Relaxed crystal structures

CdHSCl (Pmn21), relaxed in r2SCAN:
{"group": "Pmn2_1", "cell": {"a": 3.973, "b": 6.57, "c": 6.042}, "sites": [["Cd", "2a", 0, 0.2402, 0], ["H", "2a", 0, 0.7768, 0.0983], ["S", "2a", 0, 0.9126, 0.2658], ["Cl", "2a", 0, 0.5839, 0.7433]]}

KHCl2 (I4/mcm), relaxed in r2SCAN:
{"group": "I4/mcm", "cell": {"a": 6.933, "c": 7.839}, "sites": [["K", "4a", 0, 0, 0.25], ["H", "4d", 0, 0.5, 0], ["Cl", "8h", 0.1586, 0.6586, 0]]}

Mg(OH)Cl (R3m), relaxed in r2SCAN:
{"group": "R3m", "cell": {"a": 3.375, "c": 15.625}, "sites": [["Mg", "3a", 0, 0, 0], ["O", "3a", 0, 0, 0.2836], ["H", "3a", 0, 0, 0.2216], ["Cl", "3a", 0, 0, 0.7716]]}

BeHSCl (Cc), relaxed in r2SCAN:
{"group": "Cc", "cell": {"a": 9.407, "b": 7.61, "c": 5.948, "beta": 140.28}, "sites": [["Be", "4a", 0, 0.8713, 0], ["S", "4a", 0.3488, 0.8607, 0.4278], ["Cl", "4a", 0.8995, 0.9044, 0.5503], ["H", "4a", 0.3892, 0.8474, 0.6984]]}

Be2PH2Cl3 (C2), relaxed in r2SCAN:
{"group": "C2", "cell": {"a": 11.303, "b": 5.405, "c": 5.74, "beta": 124.89}, "sites": [["Be", "4c", 0.8743, 0, 0.1267], ["P", "2a", 0, 0.177, 0], ["Cl", "2b", 0, 0.8048, 0.5], ["Cl", "4c", 0.756, 0.2477, 0.1861], ["H", "4c", 0.9098, 0.3472, 0.7842]]}

AlHS2 (Pmn21), relaxed in r2SCAN:
{"group": "Pmn2_1", "cell": {"a": 3.438, "b": 6.995, "c": 5.777}, "sites": [["Al", "2a", 0, 0.3402, 0], ["H", "2a", 0, 0.8008, 0.1169], ["S", "2a", 0, 0.8622, 0.34], ["S", "2a", 0, 0.6062, 0.7697]]}

InHS2 (Pmn21), relaxed in r2SCAN:
{"group": "Pmn2_1", "cell": {"a": 3.747, "b": 7.071, "c": 5.996}, "sites": [["In", "2a", 0, 0.3188, 0], ["H", "2a", 0, 0.7966, 0.1149], ["S", "2a", 0, 0.8902, 0.3139], ["S", "2a", 0, 0.6225, 0.7839]]}

MgH3SCl3 (R3m), relaxed in r2SCAN:
{"group": "R3m", "cell": {"a": 7.258, "c": 8.604}, "sites": [["Mg", "3a", 0, 0, 0], ["S", "3a", 0, 0, 0.5064], ["Cl", "9b", 0.8344, 0.1656, 0.1744], ["H", "9b", 0.9105, 0.0895, 0.4165]]}

MgH3SCl3 (Pm), relaxed in r2SCAN:
{"group": "Pm", "cell": {"a": 5.18, "b": 5.027, "c": 4.972, "beta": 91.09}, "sites": [["Mg", "1a", 0, 0, 0], ["Cl", "1a", 0.4963, 0, 0.0018], ["Cl", "1b", 0.9978, 0.5, 0.0155], ["Cl", "1a", 0.9882, 0, 0.5029], ["S", "1b", 0.4735, 0.5, 0.5046], ["H", "2c", 0.5062, 0.6989, 0.319], ["H", "1b", 0.7237, 0.5, 0.5914]]}

MgH3SCl3 (Pm), relaxed in HSE06:
{"group": "Pm", "cell": {"a": 5.216, "b": 5.055, "c": 4.976, "beta": 91.29}, "sites": [["Mg", "1a", 0, 0, 0], ["Cl", "1a", 0.4957, 0, 0.005], ["Cl", "1b", 0.9916, 0.5, 0.011], ["Cl", "1a", 0.9888, 0, 0.503], ["S", "1b", 0.4695, 0.5, 0.506], ["H", "2c", 0.5086, 0.6977, 0.3231], ["H", "1b", 0.7142, 0.5, 0.6057]]}
